Relaxed structures from a DFT study of N on O's site in amorphous In-Ga oxide (In:Ga = 2:1)

They can include metastable forms and reference structures, such as a clean host or a free molecule. Learned potentials proposed many of the starting structures, and made any amorphous part.

A periodic cell (Ga24In48NO107, charge -1), relaxed in HSE06:
180
Lattice="13.2524 0 0 0 13.2524 0 0 0 13.2524" pbc="T T T"
O 2.331 7.801 0.023
O 9.851 6.729 0.056
O 6.476 11.156 0.233
O 13.053 0.928 0.294
Ga 4.075 7.202 0.264
O 10.477 2.34 0.646
O 12.012 4.596 0.638
Ga 0.517 5.322 0.625
Ga 12.289 2.672 0.7
Ga 10.22 4.936 0.742
N 4.793 8.915 0.749
In 4.011 0.319 0.847
O 1.901 4.12 0.752
O 11.654 11.363 0.776
O 9.189 9.6 0.957
O 1.096 10.113 1.007
O 3.116 11.737 1.004
O 7.348 6.837 1.13
O 8.414 12.802 1.289
Ga 12.345 12.919 1.365
O 2.656 1.764 1.49
O 4.581 5.918 1.463
In 3.744 3.97 1.66
O 7.575 2.557 1.923
In 9.199 7.739 1.883
In 1.144 8.232 2.031
In 9.885 11.284 1.969
In 9.336 1.279 2.119
Ga 1.672 11.44 2.141
O 0.733 6.208 2.186
In 6.686 11.662 2.272
O 5.393 0.053 2.36
O 12.941 2.593 2.446
O 9.645 5.315 2.424
Ga 6.059 6.486 2.398
O 11.239 7.756 2.648
O 10.987 13.216 2.599
Ga 4.577 9.16 2.678
O 0.449 12.771 2.662
O 3.038 8.192 2.892
O 4.794 2.977 3.104
In 1.401 1.546 3.186
O 8.224 10.762 3.296
O 5.201 10.711 3.372
In 6.294 1.559 3.507
O 5.744 7.912 3.526
In 8.293 4.221 3.556
O 6.429 5.178 3.63
O 0.344 9.356 3.694
O 2.485 11.124 3.68
O 10.047 2.655 3.76
Ga 11.813 9.065 3.804
O 10.992 10.716 3.767
Ga 11.876 2.932 3.938
O 3.4 5.265 3.942
O 8.825 7.583 3.9
In 1.057 5.081 4.008
O 8.597 0.371 4.097
In 10.757 6.242 4.1
O 12.227 4.705 4.301
In 4.047 12.322 4.288
Ga 4.944 4.311 4.385
In 12.086 12.51 4.396
O 2.779 0.747 4.488
O 1.522 3.163 4.615
O 12.49 1.372 4.836
O 7.461 2.771 4.809
In 3.26 7.149 4.803
O 5.785 0.028 4.876
O 1.162 6.888 4.955
In 7.291 8.329 4.958
In 8.989 11.621 4.965
Ga 9 1.827 5.156
O 9.413 5.073 5.206
In 1.604 10.22 5.325
O 11.496 7.968 5.366
O 3.362 9.012 5.497
O 0.147 11.729 5.812
In 2.942 2.263 5.948
O 4.743 3.352 5.879
O 10.648 12.309 5.997
O 7.043 6.598 6.242
O 8.899 9.769 6.155
O 6.346 9.541 6.273
O 3.236 11.588 6.255
Ga 8.67 5.838 6.65
Ga 10.311 8.714 6.649
In 0.111 7.474 6.656
In 6.123 0.08 6.839
O 9.78 1.754 6.801
O 4.112 6.358 6.791
O 8.095 12.273 6.792
In 12.794 1.472 6.856
In 4.439 9.958 6.901
O 1.073 9.201 7.168
O 4.2 1.019 7.297
O 1.342 5.696 7.364
Ga 7.466 10.569 7.375
O 1.504 1.366 7.475
O 12.147 3.341 7.453
O 9.392 7.356 7.468
Ga 9.871 13.227 7.455
Ga 5.783 6.365 7.569
O 11.651 9.382 7.69
In 12.514 11.472 7.678
O 6.938 1.661 7.778
O 12.057 6.265 7.785
O 5.688 11.549 7.785
In 2.729 12.836 7.805
In 5.234 2.902 7.908
O 11.745 0.217 8.045
O 3.095 3.511 7.951
Ga 13.133 4.808 8.006
Ga 3.027 5.39 7.988
O 6.329 4.688 8.134
O 9.243 4.846 8.159
In 10.308 3.031 8.472
O 1.187 11.627 8.75
O 3.867 9.671 8.863
O 6.081 7.54 8.971
O 9.139 0.072 9.146
In 10.426 6.35 9.116
In 1.688 9.577 9.189
O 7.485 10.155 9.152
In 1.802 2.59 9.346
O 11.264 11.206 9.369
O 3.998 5.642 9.523
O 0.539 4.206 9.602
Ga 11.435 9.425 9.606
In 7.432 1.165 9.743
In 7.583 4.535 9.716
O 8.712 2.821 9.839
In 7.888 8.28 9.796
In 5.346 11.111 9.793
O 3.602 12.685 9.774
O 10.064 8.248 9.946
O 5.59 2.477 10.027
O 2.275 7.749 9.988
In 4.337 7.777 10.129
O 13.088 8.993 10.284
O 0.87 1.052 10.388
O 11.136 3.555 10.4
O 8.393 6.322 10.461
In 10.305 12.434 10.595
O 6.267 12.845 10.622
O 11.676 6.099 10.754
In 1.744 12.382 10.84
In 4.514 0.995 11.003
O 3.046 2.958 11.01
Ga 12.668 4.461 11.076
In 4.525 4.527 11.255
O 5.01 9.671 11.286
O 10.988 0.895 11.406
O 1.95 10.372 11.44
O 6.647 4.522 11.626
In 1.037 7.555 11.567
Ga 12.777 0.856 11.65
O 13.059 12.195 11.661
In 9.818 2.608 11.783
O 10.862 9.696 11.829
O 8.882 11.648 11.835
O 4.707 6.627 11.897
O 8.015 1.524 12.025
In 11.179 7.621 12.023
O 7.692 8.779 11.958
O 0.613 5.606 12.081
O 2.865 0.487 12.249
O 13.168 2.908 12.202
Ga 9.125 9.948 12.422
In 7.834 6.099 12.49
In 12.846 10.334 12.596
In 7.331 12.85 12.604
In 1.973 2.399 12.75
Ga 6.114 9.502 12.778
O 5.609 0.907 12.897
O 8.923 4.259 12.885
O 12.896 8.226 13.015
In 3.085 9.959 13.09
In 6.729 2.811 13.162
O 4.733 3.49 13.152
